Relaxed point defects in ZrTi3C2 (P-3m1)

Each is one defect in a periodic cell, named by the atoms that it adds and removes. Nearby atoms may have rearranged, and its site needn't be the most stable one. Unless it was free, the lattice is the bulk crystal's, which may come from another functional.

One interstitial He atom (C16HeTi24Zr8, net moment 4.5 μB), relaxed in r2SCAN with the lattice free:
49
Lattice="-6.2557 10.838 -0.0002 9.3842 -16.2567 5.1178 28.1516 -27.0946 10.2371" pbc="T T T"
Zr 9.378 -9.015 3.742
Zr 6.253 -3.602 3.756
Ti 7.83 -11.754 3.975
Ti 6.257 -9.001 3.981
Ti 4.711 -6.325 3.984
Ti 7.811 -6.332 4
Ti 3.133 -3.585 3.982
Ti 4.68 -0.922 3.981
C 14.074 -13.551 5.139
C 10.946 -13.547 5.123
C 9.356 -10.845 5.098
C 12.51 -10.824 5.131
C 4.695 -8.119 5.112
C 7.819 -8.129 5.123
C 10.954 -8.136 5.144
C 3.134 -5.414 5.103
C 6.258 -5.412 5.12
C 9.383 -5.416 5.135
Ti 10.954 -15.344 6.237
Ti 10.864 -9.969 6.199
Ti 7.816 -9.932 6.227
Ti 14.059 -15.35 6.26
Ti 12.508 -12.646 6.25
Ti 9.383 -7.232 6.259
Zr 12.514 -18.059 6.496
Zr 9.377 -12.647 6.491
He 12.516 -9.239 7.241
Zr 21.901 -19.857 8.863
Zr 18.772 -14.447 8.851
Ti 21.893 -25.264 9.116
Ti 20.336 -22.588 9.114
Ti 23.446 -22.586 9.097
Ti 17.218 -17.181 9.103
Ti 20.324 -17.173 9.097
Ti 18.767 -19.834 9.176
C 25.05 -27.105 10.216
C 23.452 -24.393 10.249
C 21.895 -21.651 10.224
C 20.339 -18.963 10.249
Ti 23.541 -26.222 11.313
Ti 26.589 -26.188 11.345
Ti 23.456 -20.756 11.347
Ti 26.606 -31.601 11.373
Ti 28.157 -28.902 11.357
Ti 25.021 -23.491 11.353
Zr 25.029 -28.894 11.628
Zr 21.899 -23.406 11.594
C 35.969 -40.645 15.347
C 34.404 -37.929 15.338
